Relaxed structures: P-3m1 MgBr2(0001) on C2/c LaNbO4(110)

8 cells of MgBr2(0001) on 3 of LaNbO4(110), with [14-50] along [1-1-2]; the film is strained by +2.2% and −4.2% in the plane and +1.1% along its normal. The learned potential PET-MAD placed the film on the substrate, for up to three pairs of terminations. DFT then relaxed up to 6 Å on each side of the interface, with the rest of the substrate held and the rest of the film rigid, and the same atoms of each slab alone.

The interface (48 Br, 24 La, 24 Mg, 24 Nb and 96 O atoms), relaxed in r2SCAN+rVV10:
216
Lattice="-7.5848 6.3679 0 -7.9931 -6.3679 0 0 0 50.4" pbc="T T F"
O -11.475 0.055 6.578
O -6.282 0.055 6.578
O -1.09 0.055 6.578
La -13.037 -1.843 6.902
La -7.844 -1.843 6.902
La -2.652 -1.843 6.902
O -7.003 -4.028 7.213
O -9.396 2.34 7.213
O -4.203 2.34 7.213
O -9.538 -3.375 7.504
O -4.345 -3.375 7.504
O -6.737 2.993 7.504
Nb -8.115 -5.416 7.841
Nb -10.507 0.952 7.841
Nb -5.315 0.952 7.841
O -14.363 -0.371 8.157
O -9.17 -0.371 8.157
O -3.977 -0.371 8.157
O -11.857 -1.847 8.811
O -6.665 -1.846 8.811
O -9.057 4.521 8.811
Nb -10.641 -3.285 9.025
Nb -5.449 -3.285 9.025
Nb -7.841 3.083 9.025
O -9.178 -5.236 9.428
O -11.57 1.132 9.428
O -6.377 1.132 9.428
O -6.517 -4.54 9.977
O -8.909 1.827 9.977
O -3.716 1.827 9.977
O -9.461 -2.556 10.254
O -4.268 -2.556 10.254
O -6.661 3.812 10.254
La -13.27 -0.455 10.376
La -8.078 -0.455 10.376
La -2.885 -0.455 10.376
La -8.271 -4.162 11.654
O -12.044 -2.099 11.73
O -6.851 -2.099 11.73
La -10.663 2.206 11.654
La -5.47 2.206 11.654
O -9.243 4.269 11.73
O -14.925 -0.103 12.161
O -9.732 -0.103 12.161
O -4.54 -0.103 12.161
O -12.329 0.564 12.483
O -7.136 0.564 12.483
O -1.943 0.564 12.483
Nb -10.867 -1.409 12.984
Nb -5.674 -1.409 12.984
Nb -8.066 4.959 12.984
O -9.69 -2.82 13.222
O -4.497 -2.82 13.222
O -6.889 3.548 13.222
O -7.055 -4.227 13.779
O -9.447 2.141 13.779
O -4.255 2.141 13.779
Nb -13.463 0.73 14.018
Nb -8.271 0.73 14.018
Nb -3.078 0.73 14.018
O -12.001 -1.243 14.519
O -6.809 -1.243 14.519
O -1.616 -1.243 14.519
O -14.598 -0.576 14.841
O -9.405 -0.576 14.841
O -4.213 -0.576 14.841
La -8.475 -2.885 15.348
O -12.286 1.42 15.271
O -7.094 1.42 15.271
O -1.901 1.42 15.271
La -10.867 3.483 15.348
La -5.674 3.483 15.348
La -11.071 -0.205 16.643
La -5.878 -0.205 16.643
La -0.686 -0.205 16.643
O -7.259 -4.51 16.72
O -9.652 1.858 16.72
O -4.459 1.858 16.72
O -10.14 -2.515 17.15
O -4.948 -2.514 17.15
O -7.34 3.853 17.15
O -12.737 -1.848 17.473
O -7.544 -1.847 17.473
O -2.352 -1.847 17.473
Nb -6.082 -3.82 17.974
Nb -8.475 2.548 17.974
Nb -3.282 2.548 17.974
O -12.49 1.137 18.212
O -7.298 1.137 18.212
O -2.105 1.137 18.212
O -15.048 -0.271 18.769
O -9.856 -0.271 18.769
O -4.663 -0.271 18.769
Nb -8.679 -1.682 19.007
Nb -3.486 -1.682 19.007
Nb -5.878 4.686 19.007
O -7.217 -3.654 19.508
O -9.609 2.714 19.508
O -4.417 2.714 19.508
O -9.813 -2.987 19.831
O -4.621 -2.987 19.831
O -7.013 3.381 19.831
La -8.891 -5.295 20.349
O -12.694 -0.992 20.261
O -7.502 -0.992 20.261
O -2.309 -0.992 20.261
La -11.282 1.073 20.35
La -6.089 1.072 20.354
La -11.476 -2.631 21.615
La -6.276 -2.627 21.623
La -8.671 3.742 21.622
O -10.09 -0.542 21.758
O -4.904 -0.537 21.761
O -7.297 5.829 21.752
O -13.001 1.453 22.062
O -7.804 1.451 22.073
O -2.614 1.451 22.066
O -7.955 -4.234 22.55
O -10.352 2.137 22.55
O -5.156 2.135 22.575
Nb -14.124 0.22 22.987
Nb -8.921 0.212 22.991
Nb -3.734 0.218 22.998
O -12.965 -1.275 23.165
O -7.748 -1.27 23.19
O -2.57 -1.275 23.177
O -10.373 -2.735 23.844
O -5.177 -2.738 23.869
O -7.58 3.631 23.864
Nb -9.065 -4.108 24.121
Nb -11.444 2.265 24.13
Nb -6.261 2.273 24.15
O -7.695 -6.048 24.489
O -10.072 0.327 24.491
O -4.884 0.313 24.504
O -12.621 0.902 24.752
O -7.423 0.908 24.79
O -2.251 0.903 24.751
La -11.741 -1.28 25.063
La -6.544 -1.282 25.1
La -8.95 5.087 25.091
O -8.111 -3.247 25.411
O -10.475 3.123 25.417
O -5.313 3.15 25.44
Br -3.872 -2.032 28.189
Br -9.585 1.128 28.178
Br -5.699 1.129 28.187
Br -13.468 1.152 28.186
Br -1.787 1.153 28.191
Br -7.529 4.307 28.165
Br -11.611 -2.075 28.268
Br -7.734 -2.04 28.271
Mg -7.858 -6.26 29.677
Mg -11.546 0.127 29.713
Mg -7.669 0.11 29.731
Mg -3.781 0.092 29.697
Mg -5.632 3.232 29.72
Mg -9.533 3.257 29.677
Mg -9.695 -3.13 29.788
Mg -5.808 -3.102 29.754
Br -13.544 -0.973 31.2
Br -1.845 -0.968 31.193
Br -7.607 2.244 31.23
Br -3.706 2.21 31.248
Br -7.781 -4.162 31.265
Br -9.651 -0.96 31.256
Br -5.745 -0.952 31.259
Br -11.476 2.234 31.252
Br -11.595 -1.944 34.518
Br -7.7 -1.944 34.518
Br -3.806 -1.944 34.518
Br -13.44 1.24 34.518
Br -9.546 1.24 34.518
Br -5.651 1.24 34.518
Br -1.757 1.24 34.518
Br -7.496 4.424 34.518
Mg -7.833 -6.177 36.032
Mg -9.678 -2.993 36.032
Mg -5.784 -2.993 36.032
Mg -11.523 0.191 36.032
Mg -7.629 0.191 36.032
Mg -3.734 0.191 36.032
Mg -9.474 3.375 36.032
Mg -5.58 3.375 36.032
Br -7.763 -4.045 37.546
Br -13.502 -0.861 37.546
Br -9.608 -0.861 37.546
Br -5.713 -0.861 37.546
Br -1.819 -0.861 37.546
Br -11.453 2.323 37.546
Br -7.559 2.323 37.546
Br -3.664 2.323 37.546
Br -11.574 -1.894 40.849
Br -7.68 -1.894 40.849
Br -3.785 -1.894 40.849
Br -13.419 1.29 40.849
Br -9.525 1.29 40.849
Br -5.631 1.29 40.849
Br -1.736 1.29 40.849
Br -7.476 4.474 40.849
Mg -7.814 -6.122 42.362
Mg -9.659 -2.938 42.362
Mg -5.764 -2.938 42.362
Mg -11.504 0.246 42.362
Mg -7.609 0.246 42.362
Mg -3.715 0.246 42.362
Mg -9.455 3.43 42.362
Mg -5.56 3.43 42.362
Br -7.739 -3.985 43.881
Br -13.478 -0.801 43.881
Br -9.584 -0.801 43.881
Br -5.689 -0.801 43.881
Br -1.795 -0.801 43.881
Br -11.429 2.383 43.881
Br -7.535 2.382 43.881
Br -3.64 2.382 43.881

The strained slab of P-3m1 MgBr2(0001) alone (48 Br and 24 Mg atoms), relaxed in r2SCAN+rVV10:
72
Lattice="-7.5848 6.3679 0 -7.9931 -6.3679 0 0 0 28.8" pbc="T T F"
Br -11.591 -2.149 6.574
Br -7.696 -2.15 6.573
Br -3.802 -2.149 6.573
Br -13.436 1.035 6.573
Br -9.542 1.035 6.573
Br -5.647 1.034 6.574
Br -1.752 1.034 6.574
Br -7.491 4.219 6.572
Mg -9.676 -3.194 8.091
Mg -5.782 -3.194 8.093
Mg -15.415 -0.011 8.092
Mg -11.52 -0.009 8.092
Mg -7.627 -0.01 8.091
Mg -3.732 -0.011 8.092
Mg -9.471 3.175 8.091
Mg -5.578 3.173 8.093
Br -7.755 -4.24 9.602
Br -13.494 -1.057 9.603
Br -9.601 -1.057 9.603
Br -5.707 -1.055 9.603
Br -1.812 -1.056 9.603
Br -11.446 2.128 9.603
Br -7.551 2.126 9.604
Br -3.657 2.127 9.602
Br -11.551 -1.982 12.865
Br -7.656 -1.982 12.865
Br -3.762 -1.982 12.865
Br -13.396 1.202 12.865
Br -9.502 1.202 12.865
Br -5.607 1.202 12.865
Br -1.713 1.202 12.865
Br -7.452 4.386 12.865
Mg -9.634 -3.032 14.379
Mg -5.74 -3.032 14.379
Mg -15.374 0.152 14.379
Mg -11.479 0.152 14.379
Mg -7.585 0.152 14.379
Mg -3.69 0.152 14.379
Mg -9.43 3.336 14.379
Mg -5.535 3.336 14.379
Br -7.719 -4.083 15.893
Br -13.458 -0.899 15.893
Br -9.564 -0.899 15.893
Br -5.669 -0.9 15.893
Br -1.775 -0.899 15.893
Br -11.409 2.284 15.893
Br -7.515 2.284 15.893
Br -3.62 2.284 15.893
Br -11.53 -1.933 19.196
Br -7.636 -1.933 19.196
Br -3.741 -1.933 19.196
Br -13.376 1.251 19.196
Br -9.481 1.251 19.196
Br -5.587 1.251 19.196
Br -1.692 1.251 19.196
Br -7.432 4.435 19.196
Mg -7.77 -6.161 20.708
Mg -9.615 -2.977 20.708
Mg -5.72 -2.977 20.708
Mg -11.46 0.207 20.708
Mg -7.566 0.207 20.708
Mg -3.671 0.207 20.708
Mg -9.411 3.391 20.708
Mg -5.516 3.391 20.708
Br -7.695 -4.024 22.228
Br -13.434 -0.84 22.228
Br -9.54 -0.84 22.228
Br -5.645 -0.84 22.228
Br -1.751 -0.84 22.228
Br -11.385 2.344 22.228
Br -7.491 2.344 22.228
Br -3.596 2.344 22.228
